Relaxed structures from a DFT study of Ge on Sn's site in free-standing monolayer SnS (puckered)

They can include metastable forms and reference structures, such as a clean host or a free molecule. Learned potentials proposed many of the starting structures, and made any amorphous part.

A slab (GeS50Sn49, charge -2), relaxed in r2SCAN+rVV10:
100
Lattice="19.7938 0 0 0 21.7673 0 0 0 19" pbc="T T F"
Sn 7.91 0.006 8.04
Sn 15.841 0.006 8.038
Sn 7.918 4.346 8.04
Sn 11.876 4.343 8.046
Sn 15.834 4.346 8.037
Sn 0.003 4.355 8.037
Sn 3.955 4.354 8.037
Sn 3.959 13.049 8.049
Sn 19.79 13.049 8.048
Sn 3.959 17.39 8.026
Sn 15.835 17.41 8.049
Sn 19.788 17.388 8.025
Sn 0.012 21.739 7.974
Sn 3.943 21.739 7.975
Sn 11.877 21.763 8.042
Sn 0.001 8.701 8.054
Sn 3.956 8.701 8.055
Sn 7.918 8.699 8.055
Sn 11.875 8.695 8.058
Sn 15.832 8.7 8.053
Sn 7.92 13.056 8.058
Sn 11.875 13.055 8.06
Sn 15.829 13.053 8.056
Sn 7.915 17.413 8.051
Sn 11.876 17.426 8.061
S 1.978 2.604 8.429
S 5.928 2.621 8.439
S 17.823 2.621 8.438
S 1.977 20.004 8.415
S 9.895 2.616 8.464
S 13.857 2.615 8.463
S 1.978 6.975 8.482
S 5.937 6.971 8.469
S 9.894 6.966 8.478
S 13.856 6.968 8.477
S 17.814 6.972 8.468
S 1.978 11.324 8.477
S 5.942 11.328 8.479
S 9.901 11.328 8.484
S 13.847 11.325 8.483
S 17.807 11.326 8.478
S 1.977 15.669 8.458
S 5.944 15.674 8.471
S 9.894 15.699 8.485
S 13.856 15.697 8.484
S 17.804 15.67 8.471
S 5.92 20.049 8.456
S 9.889 20.042 8.469
S 13.864 20.042 8.468
S 17.83 20.048 8.455
S 0.107 0.495 10.506
S 3.849 0.494 10.508
S 11.877 0.445 10.583
S 7.885 0.456 10.578
S 15.867 0.456 10.577
S 3.961 4.779 10.581
S 7.908 4.777 10.585
S 11.876 4.787 10.59
S 15.843 4.778 10.583
S 19.79 4.78 10.58
S 3.96 9.149 10.597
S 7.918 9.147 10.597
S 11.874 9.14 10.603
S 15.832 9.147 10.596
S 19.79 9.149 10.597
S 3.958 13.505 10.59
S 7.921 13.509 10.6
S 11.875 13.516 10.603
S 15.828 13.505 10.599
S 19.791 13.503 10.589
S 0.001 17.852 10.565
S 3.953 17.853 10.565
S 7.9 17.881 10.595
S 11.876 17.883 10.601
S 15.851 17.88 10.594
Ge 1.978 2.075 10.755
Sn 5.871 2.188 10.981
Sn 9.88 2.166 11.007
Sn 13.873 2.166 11.007
Sn 17.879 2.188 10.981
Sn 1.978 6.487 11.02
Sn 5.927 6.508 11.008
Sn 9.891 6.507 11.017
Sn 13.862 6.508 11.017
Sn 17.824 6.508 11.008
Sn 1.977 10.875 11.019
Sn 5.938 10.874 11.021
Sn 9.896 10.869 11.026
Sn 13.853 10.869 11.026
Sn 17.812 10.874 11.021
Sn 1.977 15.233 11.006
Sn 5.935 15.233 11.015
Sn 9.895 15.238 11.025
Sn 13.855 15.237 11.025
Sn 17.813 15.229 11.015
Sn 1.977 19.59 10.973
Sn 5.919 19.59 10.995
Sn 9.89 19.61 11.013
Sn 13.863 19.61 11.013
Sn 17.831 19.589 10.994

A slab (GeS50Sn49, charge +1, net moment 1 μB), relaxed in HSE06:
100
Lattice="19.8228 0 0 0 22.1929 0 0 0 19" pbc="T T F"
Sn 0.01 22.15 7.946
Sn 3.962 22.15 7.942
Sn 7.987 4.459 8.012
Sn 15.805 4.461 8.014
Sn 4.055 4.565 7.951
Sn 19.739 4.56 7.952
Sn 7.928 0.034 8.084
Sn 15.867 0.032 8.087
S 1.986 2.747 8.143
Sn 11.897 4.431 8.057
Sn 3.97 8.906 8.054
Sn 7.941 8.874 8.082
Sn 11.895 8.869 8.099
Sn 15.848 8.879 8.081
Sn 19.82 8.907 8.052
Sn 3.977 13.293 8.093
Sn 7.947 13.301 8.121
Sn 11.894 13.292 8.14
Sn 15.843 13.302 8.121
Sn 19.817 13.294 8.093
Sn 3.976 17.683 8.073
Sn 19.816 17.682 8.073
Sn 7.931 17.752 8.132
Sn 15.861 17.752 8.132
Sn 11.897 22.189 8.09
Sn 11.896 17.795 8.155
S 5.955 2.758 8.343
S 17.837 2.758 8.346
S 9.924 2.692 8.45
S 5.936 7.123 8.428
S 17.853 7.127 8.426
S 1.983 7.165 8.411
S 1.986 20.449 8.391
S 13.871 2.692 8.451
S 9.909 7.127 8.467
S 13.882 7.128 8.468
S 9.923 11.547 8.514
S 13.866 11.548 8.515
S 1.985 11.558 8.473
S 5.968 11.565 8.49
S 17.823 11.566 8.488
S 1.985 15.968 8.479
S 5.964 15.984 8.506
S 17.828 15.982 8.505
S 9.915 16.053 8.543
S 13.877 16.052 8.543
S 5.906 20.501 8.492
S 9.886 20.477 8.504
S 13.908 20.476 8.505
S 17.888 20.5 8.496
Ge 1.989 2.077 10.288
S 0.175 0.689 10.472
S 3.8 0.687 10.468
S 0.032 4.874 10.489
S 3.932 4.87 10.489
S 11.897 0.487 10.61
S 7.867 0.569 10.59
S 15.928 0.569 10.594
S 7.905 4.889 10.553
S 11.896 4.914 10.586
S 15.886 4.892 10.554
S 0 9.331 10.584
S 3.969 9.331 10.587
S 7.919 9.309 10.614
S 11.895 9.3 10.636
S 15.871 9.313 10.612
S 0.001 13.759 10.621
S 3.968 13.759 10.621
S 7.944 13.777 10.649
S 15.848 13.776 10.649
S 0.019 18.211 10.592
S 3.951 18.213 10.591
S 11.895 13.79 10.664
S 7.891 18.28 10.656
S 11.896 18.309 10.676
S 15.901 18.277 10.657
Sn 5.946 2.415 10.882
Sn 17.85 2.415 10.884
Sn 1.982 6.63 10.923
Sn 5.918 6.628 10.946
Sn 17.87 6.635 10.944
Sn 1.985 19.94 10.938
Sn 9.909 2.236 10.985
Sn 13.884 2.236 10.986
Sn 9.91 6.639 10.988
Sn 13.88 6.639 10.989
Sn 9.907 11.037 11.032
Sn 13.882 11.039 11.033
Sn 1.984 11.066 10.996
Sn 5.946 11.061 11.011
Sn 17.846 11.064 11.01
Sn 1.985 15.489 11.012
Sn 5.947 15.493 11.03
Sn 17.845 15.493 11.029
Sn 5.918 19.959 11.011
Sn 9.901 20.032 11.032
Sn 13.892 20.031 11.033
Sn 17.875 19.956 11.014
Sn 9.913 15.517 11.058
Sn 13.878 15.517 11.058

A slab (GeS50Sn49, charge +2), relaxed in HSE06:
100
Lattice="19.8228 0 0 0 22.1929 0 0 0 19" pbc="T T F"
Sn 4.057 22.081 7.902
Sn 19.731 22.081 7.902
Sn 8.042 4.483 8.023
Sn 15.745 4.484 8.022
Sn 4.157 4.72 8.027
Sn 19.631 4.72 8.025
Sn 7.962 0.063 8.136
Sn 15.825 0.062 8.136
S 1.983 2.772 8.107
Sn 11.894 4.449 8.077
Sn -0.002 8.932 8.076
Sn 3.966 8.932 8.077
Sn 7.95 8.879 8.103
Sn 11.894 8.869 8.136
Sn 15.838 8.879 8.103
Sn 3.974 13.26 8.104
Sn 7.952 13.273 8.136
Sn 15.835 13.273 8.136
Sn 19.813 13.26 8.104
Sn 3.978 17.624 8.072
Sn 19.809 17.624 8.072
Sn 11.893 22.177 8.117
Sn 11.894 13.252 8.156
Sn 7.937 17.714 8.153
Sn 15.85 17.714 8.153
Sn 11.893 17.767 8.179
S 5.975 2.828 8.371
S 17.812 2.829 8.369
S 1.982 7.197 8.448
S 1.982 20.492 8.376
S 9.945 2.7 8.494
S 13.842 2.699 8.493
S 5.923 7.098 8.462
S 9.9 7.126 8.517
S 13.888 7.126 8.517
S 17.864 7.098 8.461
S 1.982 11.512 8.501
S 5.971 11.547 8.521
S 9.922 11.501 8.543
S 13.865 11.502 8.543
S 17.817 11.548 8.521
S 1.982 15.931 8.5
S 5.963 15.94 8.523
S 17.824 15.94 8.523
S 5.946 20.48 8.542
S 9.872 20.477 8.545
S 13.915 20.477 8.545
S 17.842 20.479 8.541
S 9.922 16.024 8.58
S 13.865 16.024 8.579
Ge 1.982 1.621 9.888
S 0.148 0.714 10.525
S 3.816 0.714 10.526
S 11.894 0.461 10.645
S 7.881 0.635 10.639
S 15.907 0.635 10.637
S 0.026 4.926 10.555
S 3.938 4.926 10.556
S 7.897 4.882 10.584
S 11.894 4.947 10.616
S 15.89 4.882 10.583
S 3.979 9.319 10.618
S 7.909 9.295 10.636
S 15.878 9.295 10.635
S 19.808 9.319 10.617
S 0.002 13.72 10.638
S 3.962 13.72 10.638
S 0.021 18.182 10.592
S 3.942 18.183 10.592
S 11.894 9.27 10.684
S 7.947 13.747 10.671
S 11.893 13.739 10.685
S 15.84 13.747 10.67
S 7.89 18.237 10.687
S 15.896 18.237 10.686
S 11.894 18.303 10.705
Sn 6.096 2.611 10.916
Sn 17.692 2.611 10.915
Sn 1.982 19.899 10.936
Sn 9.952 2.242 11.038
Sn 13.836 2.241 11.038
Sn 1.982 6.695 10.975
Sn 5.917 6.678 11.005
Sn 9.925 6.666 11.042
Sn 13.863 6.666 11.042
Sn 17.87 6.678 11.004
Sn 1.982 11.056 11.035
Sn 1.982 15.447 11.042
Sn 9.901 11.023 11.072
Sn 13.886 11.023 11.072
Sn 5.949 11.061 11.052
Sn 17.838 11.061 11.052
Sn 5.945 15.453 11.056
Sn 9.919 15.476 11.098
Sn 13.868 15.476 11.098
Sn 17.842 15.454 11.056
Sn 5.92 19.893 11.062
Sn 17.867 19.893 11.061
Sn 9.898 20.01 11.076
Sn 13.889 20.01 11.076

A slab (GeS50Sn49), relaxed in HSE06:
100
Lattice="19.8228 0 0 0 22.1929 0 0 0 19" pbc="T T F"
Sn 0.016 22.165 7.998
Sn 3.949 22.163 7.997
Sn 7.919 0.008 8.069
Sn 11.894 -0.001 8.074
Sn 15.869 0.007 8.069
Sn 0.006 4.442 8.061
Sn 3.958 4.442 8.06
Sn 7.929 4.432 8.064
Sn 11.894 4.425 8.075
Sn 15.858 4.432 8.064
Sn 0.002 8.875 8.083
Sn 3.962 8.875 8.083
Sn 7.931 8.871 8.083
Sn 11.893 8.864 8.091
Sn 15.856 8.871 8.084
Sn 3.968 13.307 8.085
Sn 7.936 13.311 8.095
Sn 11.894 13.311 8.099
Sn 15.851 13.311 8.095
Sn 19.819 13.307 8.085
Sn 3.969 17.727 8.06
Sn 19.818 17.727 8.06
Sn 7.93 17.755 8.087
Sn 11.894 17.771 8.098
Sn 15.858 17.755 8.088
S 1.982 2.677 8.414
S 5.934 2.704 8.424
S 17.853 2.704 8.424
S 1.982 20.419 8.404
S 5.93 20.462 8.446
S 17.858 20.463 8.446
S 9.908 2.691 8.452
S 13.879 2.691 8.453
S 1.982 7.143 8.471
S 5.946 7.138 8.457
S 9.909 7.129 8.469
S 13.878 7.129 8.469
S 17.841 7.137 8.457
S 1.982 11.575 8.471
S 5.955 11.577 8.475
S 9.919 11.574 8.482
S 13.868 11.573 8.482
S 17.832 11.577 8.475
S 1.982 15.998 8.454
S 5.957 16.003 8.467
S 9.912 16.033 8.485
S 13.875 16.034 8.485
S 17.83 16.003 8.467
S 9.901 20.463 8.461
S 13.886 20.463 8.461
S 0.11 0.534 10.502
S 3.855 0.534 10.502
S 7.891 0.496 10.585
S 11.894 0.481 10.593
S 15.896 0.495 10.585
S 0 4.903 10.582
S 3.964 4.903 10.582
S 7.918 4.896 10.588
S 11.894 4.903 10.597
S 15.869 4.897 10.588
S 7.93 9.348 10.606
S 11.893 9.337 10.614
S 15.857 9.347 10.606
S 3.967 9.353 10.605
S 19.82 9.354 10.605
S -0.002 13.794 10.605
S 3.966 13.794 10.605
S 7.936 13.798 10.615
S 11.894 13.806 10.62
S 15.851 13.798 10.615
S 0.004 18.228 10.575
S 3.961 18.228 10.575
S 7.913 18.26 10.606
S 11.894 18.27 10.615
S 15.875 18.261 10.606
Ge 1.983 2.125 10.725
Sn 5.877 2.238 10.945
Sn 17.911 2.238 10.945
Sn 1.982 19.975 10.939
Sn 9.892 2.211 10.974
Sn 13.896 2.21 10.975
Sn 1.982 6.621 10.989
Sn 5.935 6.637 10.974
Sn 9.905 6.632 10.985
Sn 13.882 6.632 10.985
Sn 17.852 6.637 10.975
Sn 1.982 11.086 10.991
Sn 5.948 11.084 10.994
Sn 9.912 11.075 11
Sn 13.875 11.075 11
Sn 17.839 11.084 10.994
Sn 1.982 15.53 10.98
Sn 5.947 15.529 10.989
Sn 9.912 15.536 11.003
Sn 13.875 15.536 11.003
Sn 17.84 15.529 10.99
Sn 5.928 19.976 10.965
Sn 9.904 20.001 10.985
Sn 13.884 20.001 10.985
Sn 17.86 19.976 10.965

A slab (GeS50Sn49, charge +2), relaxed in rev-vdW-DF2:
100
Lattice="20.2639 0 0 0 21.2164 0 0 0 19" pbc="T T F"
S 1.982 2.419 7.774
Sn 20.175 21.087 7.792
Sn 4.264 4.525 7.983
Sn 4.032 0.123 8.071
Sn 16.153 0.059 8.119
Sn 8.217 4.319 8.069
Sn 12.171 4.294 8.123
Sn 16.15 4.372 8.097
Sn 20.218 4.381 8.069
Sn 4.061 8.627 8.119
Sn 8.162 8.602 8.106
Sn 20.251 16.949 8.116
Sn 4.069 17.011 8.15
Sn 12.137 0.036 8.156
Sn 8.101 0.074 8.18
Sn 0.016 8.588 8.156
Sn 12.15 8.585 8.186
Sn 16.198 8.573 8.237
Sn 0.001 12.785 8.175
Sn 4.055 12.796 8.166
Sn 8.096 12.817 8.221
Sn 16.229 12.8 8.218
Sn 12.152 17.047 8.244
Sn 16.182 17.009 8.184
Sn 12.182 12.789 8.27
Sn 8.112 17.029 8.26
S 6.104 2.58 8.413
S 18.2 2.603 8.384
S 6.113 6.788 8.443
S 2.03 19.494 8.37
S 10.167 2.489 8.531
S 14.188 2.519 8.533
S 2.024 6.766 8.451
S 18.197 19.432 8.486
S 18.348 6.671 8.577
S 10.132 6.766 8.56
S 14.169 6.811 8.59
S 14.25 10.903 8.625
S 2.045 10.988 8.564
S 6.065 10.974 8.575
S 10.148 11.033 8.615
S 18.217 11.005 8.602
S 2.034 15.212 8.555
S 6.1 15.232 8.611
S 10.13 15.204 8.642
S 18.226 15.197 8.578
S 10.106 19.484 8.606
S 14.187 19.453 8.569
S 6.005 19.558 8.644
S 14.159 15.247 8.656
Ge 1.701 2.04 9.953
S 0.046 0.511 10.359
S 3.561 0.934 10.633
S 4.158 4.701 10.559
S 12.172 0.378 10.731
S 16.241 0.429 10.683
S 8.06 0.467 10.735
S 0.678 3.948 10.673
S 8.094 4.597 10.661
S 12.144 4.627 10.704
S 16.198 4.685 10.698
S 4.026 8.791 10.719
S 0.017 8.903 10.736
S 8.096 8.868 10.689
S 4.052 13.109 10.746
S 0.014 17.368 10.68
S 4.016 17.377 10.721
S 16.338 8.739 10.847
S 12.133 8.876 10.784
S 0.012 13.088 10.755
S 8.08 13.097 10.811
S 16.207 13.123 10.8
S 8.074 17.388 10.845
S 12.135 17.399 10.817
S 16.241 17.371 10.771
S 12.208 13.047 10.861
Sn 18.186 2.301 10.958
Sn 6.116 2.45 11.003
Sn 2.191 6.429 11.004
Sn 6.135 6.493 11.042
Sn 1.988 19.19 10.979
Sn 10.129 2.178 11.122
Sn 14.175 2.187 11.111
Sn 10.142 6.421 11.126
Sn 18.052 6.628 11.124
Sn 6.075 10.645 11.139
Sn 2.031 10.676 11.145
Sn 2.037 14.91 11.14
Sn 18.22 19.128 11.065
Sn 14.112 6.419 11.158
Sn 10.093 10.662 11.187
Sn 14.115 10.687 11.187
Sn 18.316 10.706 11.178
Sn 6.049 14.899 11.187
Sn 10.125 14.869 11.209
Sn 14.208 14.913 11.226
Sn 18.246 14.898 11.16
Sn 6.074 19.123 11.185
Sn 10.132 19.218 11.189
Sn 14.167 19.183 11.156

A slab (GeS50Sn49, charge +1, net moment 1 μB), relaxed in r2SCAN+rVV10:
100
Lattice="19.7938 0 0 0 21.7673 0 0 0 19" pbc="T T F"
Sn 7.908 0.009 8.027
Sn 11.876 -0.001 8.033
Sn 15.844 0.01 8.03
Sn 0.001 4.377 7.985
Sn 3.958 4.376 7.984
Sn 7.919 4.361 8.001
Sn 11.876 4.358 8.017
Sn 15.833 4.363 8.002
Sn 3.963 13.061 8.041
Sn 19.79 13.061 8.042
Sn 0.015 21.74 7.958
Sn 3.943 21.74 7.958
Sn 0.002 8.728 8.064
Sn 3.957 8.728 8.064
Sn 7.92 8.724 8.066
Sn 11.876 8.719 8.076
Sn 15.832 8.724 8.066
Sn 7.924 13.066 8.053
Sn 11.877 13.065 8.058
Sn 15.829 13.066 8.053
Sn 3.962 17.413 8.055
Sn 7.918 17.441 8.081
Sn 15.834 17.442 8.082
Sn 19.79 17.412 8.055
Sn 11.876 17.459 8.094
S 1.98 2.622 8.378
S 5.927 2.633 8.402
S 9.894 2.622 8.436
S 13.859 2.623 8.437
S 17.825 2.634 8.403
S 1.979 20.009 8.447
S 1.979 6.999 8.485
S 5.938 6.994 8.474
S 9.895 6.984 8.488
S 13.857 6.984 8.488
S 17.814 6.994 8.475
S 1.979 11.331 8.488
S 5.946 11.332 8.492
S 9.905 11.329 8.501
S 13.848 11.329 8.501
S 17.806 11.332 8.492
S 1.979 15.685 8.478
S 5.948 15.691 8.49
S 9.897 15.721 8.506
S 13.856 15.721 8.507
S 17.804 15.691 8.491
S 9.887 20.046 8.498
S 13.866 20.047 8.5
S 5.916 20.054 8.485
S 17.836 20.055 8.487
S 0.114 0.532 10.474
S 3.845 0.531 10.474
S 0.002 4.78 10.527
S 3.956 4.78 10.525
S 7.905 4.777 10.542
S 15.847 4.778 10.543
S 7.879 0.483 10.551
S 11.876 0.469 10.56
S 15.874 0.484 10.554
S 11.876 4.784 10.556
S 11.876 9.144 10.61
S -0.002 9.159 10.597
S 3.96 9.159 10.597
S 7.918 9.154 10.6
S 15.835 9.154 10.6
S -0.002 13.512 10.577
S 3.96 13.512 10.576
S 7.924 13.516 10.588
S 11.877 13.527 10.593
S 15.829 13.516 10.589
S 0.004 17.859 10.583
S 3.954 17.859 10.583
S 7.898 17.895 10.614
S 11.877 17.9 10.624
S 15.854 17.895 10.615
Ge 1.98 2.116 10.697
Sn 5.866 2.227 10.935
Sn 17.886 2.229 10.936
Sn 9.875 2.195 10.97
Sn 13.876 2.197 10.971
Sn 1.979 6.487 11.012
Sn 5.923 6.508 11.002
Sn 9.889 6.508 11.015
Sn 13.862 6.508 11.015
Sn 17.829 6.509 11.003
Sn 1.98 10.891 11.023
Sn 5.938 10.888 11.026
Sn 9.897 10.881 11.033
Sn 13.856 10.881 11.033
Sn 17.814 10.889 11.026
Sn 1.979 15.241 11.013
Sn 5.938 15.24 11.022
Sn 9.898 15.248 11.034
Sn 13.856 15.248 11.035
Sn 17.814 15.24 11.022
Sn 1.979 19.602 10.999
Sn 5.921 19.61 11.022
Sn 9.889 19.634 11.04
Sn 13.863 19.635 11.042
Sn 17.832 19.61 11.023

A slab (GeS50Sn49, charge +1, net moment 1 μB), relaxed in rev-vdW-DF2:
100
Lattice="20.2639 0 0 0 21.2164 0 0 0 19" pbc="T T F"
Sn 0.008 0.037 7.97
Sn 4.047 0.038 7.965
Sn 8.103 0.071 8.029
Sn 12.159 0.065 8.033
Sn 16.215 0.07 8.032
Sn -0.001 4.323 8.011
Sn 4.055 4.329 8.009
Sn 8.102 4.311 8.017
Sn 12.159 4.31 8.027
Sn 16.214 4.313 8.019
Sn 0.004 8.564 8.084
Sn 4.047 8.563 8.087
Sn 8.103 8.557 8.082
Sn 12.157 8.556 8.094
Sn 16.211 8.562 8.081
Sn 4.057 12.794 8.078
Sn 8.107 12.798 8.089
Sn 12.156 12.794 8.088
Sn 16.206 12.799 8.09
Sn 20.261 12.794 8.078
Sn 4.056 17.029 8.069
Sn 8.11 17.047 8.092
Sn 16.206 17.047 8.093
Sn 20.261 17.028 8.07
Sn 12.158 17.066 8.106
S 2.027 2.5 8.323
S 6.066 2.507 8.35
S 10.129 2.503 8.379
S 14.19 2.503 8.38
S 18.249 2.507 8.354
S 2.025 6.763 8.437
S 6.077 6.759 8.423
S 10.129 6.75 8.427
S 14.186 6.752 8.428
S 18.236 6.763 8.422
S 2.027 10.989 8.447
S 6.086 10.989 8.448
S 18.229 10.991 8.447
S 2.026 15.226 8.433
S 6.089 15.23 8.444
S 18.227 15.229 8.443
S 2.027 19.448 8.381
S 6.06 19.49 8.415
S 10.127 19.482 8.43
S 14.192 19.482 8.431
S 18.258 19.489 8.419
S 10.14 10.989 8.452
S 14.174 10.99 8.452
S 10.129 15.258 8.46
S 14.187 15.257 8.46
S 3.946 0.45 10.534
S 0.112 0.452 10.538
S 8.079 0.403 10.601
S 12.159 0.396 10.609
S 16.24 0.403 10.605
S 4.053 4.604 10.593
S 8.091 4.602 10.6
S 12.158 4.611 10.609
S 16.224 4.605 10.601
S 20.258 4.607 10.593
S 0.002 17.353 10.638
S 4.051 17.355 10.637
Ge 2.031 2.099 10.68
S 4.054 8.867 10.659
S 8.108 8.862 10.656
S 12.157 8.853 10.669
S 16.207 8.866 10.655
S 20.261 8.867 10.657
S -0.001 13.115 10.651
S 4.054 13.115 10.651
S 8.112 13.119 10.663
S 12.157 13.131 10.664
S 16.204 13.118 10.664
S 8.084 17.39 10.665
S 12.158 17.388 10.676
S 16.232 17.387 10.666
Sn 6.017 2.218 10.922
Sn 10.113 2.197 10.95
Sn 18.303 2.217 10.924
Sn 14.204 2.197 10.951
Sn 2.024 6.376 11.009
Sn 6.059 6.404 10.996
Sn 10.123 6.409 10.998
Sn 14.192 6.41 10.999
Sn 18.254 6.411 10.995
Sn 2.026 10.668 11.026
Sn 6.076 10.665 11.027
Sn 10.127 10.66 11.029
Sn 14.186 10.661 11.029
Sn 18.24 10.668 11.025
Sn 2.026 14.919 11.014
Sn 6.079 14.916 11.022
Sn 10.133 14.92 11.035
Sn 14.182 14.92 11.035
Sn 18.237 14.916 11.021
Sn 2.026 19.173 10.972
Sn 6.069 19.173 10.991
Sn 10.128 19.199 11.012
Sn 14.189 19.198 11.012
Sn 18.248 19.169 10.994

A slab (GeS50Sn49), relaxed in rev-vdW-DF2:
100
Lattice="20.2639 0 0 0 21.2164 0 0 0 19" pbc="T T F"
Sn 0.007 0.03 7.984
Sn 4.045 0.028 7.982
Sn 8.102 0.057 8.048
Sn 16.213 0.059 8.046
Sn 4.057 4.301 8.04
Sn 20.258 4.303 8.041
Sn 4.055 17.002 8.033
Sn 20.261 17.005 8.033
Sn 12.157 0.05 8.052
Sn 8.105 4.289 8.052
Sn 12.158 4.29 8.061
Sn 16.212 4.287 8.05
Sn 0.003 8.533 8.061
Sn 4.049 8.534 8.062
Sn 8.106 8.531 8.064
Sn 12.158 8.529 8.073
Sn 16.21 8.533 8.064
Sn 4.055 12.77 8.057
Sn 8.109 12.776 8.067
Sn 12.159 12.776 8.072
Sn 16.208 12.777 8.069
Sn 20.261 12.771 8.057
Sn 8.107 17.019 8.058
Sn 12.158 17.037 8.069
Sn 16.21 17.022 8.058
S 2.027 2.488 8.365
S 6.07 2.494 8.406
S 10.131 2.494 8.432
S 14.186 2.492 8.432
S 18.245 2.494 8.406
S 2.026 6.738 8.441
S 6.079 6.739 8.432
S 10.129 6.731 8.445
S 14.187 6.734 8.444
S 18.238 6.738 8.432
S 2.026 10.978 8.44
S 6.085 10.98 8.443
S 18.232 10.981 8.444
S 2.026 15.216 8.423
S 6.088 15.214 8.433
S 10.128 15.239 8.449
S 14.19 15.241 8.45
S 18.229 15.217 8.435
S 2.027 19.447 8.382
S 6.063 19.484 8.419
S 10.127 19.473 8.433
S 14.189 19.473 8.431
S 18.254 19.484 8.415
S 10.142 10.982 8.451
S 14.177 10.98 8.451
S 0.107 0.43 10.544
S 3.947 0.43 10.542
S 8.082 0.384 10.612
S 12.158 0.373 10.619
S 16.235 0.379 10.61
S -0.001 4.596 10.611
S 4.053 4.598 10.61
S 8.092 4.597 10.622
S 12.159 4.61 10.63
S 16.223 4.6 10.62
S 12.158 8.847 10.642
S 0 8.856 10.629
S 4.054 8.855 10.63
S 8.109 8.858 10.631
S 16.21 8.857 10.632
S 0 13.104 10.623
S 4.052 13.103 10.623
S 8.11 13.106 10.635
S 12.159 13.118 10.64
S 16.207 13.106 10.636
S 0.003 17.346 10.596
S 4.052 17.344 10.597
S 8.085 17.369 10.627
S 12.158 17.367 10.635
S 16.232 17.372 10.627
Ge 2.029 2.075 10.721
Sn 6.019 2.184 10.975
Sn 10.115 2.164 11
Sn 14.201 2.162 10.999
Sn 18.299 2.179 10.975
Sn 2.024 6.369 11.008
Sn 6.057 6.391 10.999
Sn 10.123 6.395 11.011
Sn 14.192 6.398 11.01
Sn 18.256 6.392 10.998
Sn 2.026 10.648 11.009
Sn 6.078 10.647 11.011
Sn 10.13 10.645 11.018
Sn 14.186 10.645 11.018
Sn 18.24 10.648 11.011
Sn 2.026 14.902 10.995
Sn 6.076 14.898 11.003
Sn 10.132 14.903 11.015
Sn 14.185 14.905 11.016
Sn 18.24 14.899 11.003
Sn 6.067 19.143 10.982
Sn 18.25 19.147 10.978
Sn 2.027 19.154 10.962
Sn 10.127 19.164 11.003
Sn 14.189 19.166 11.001
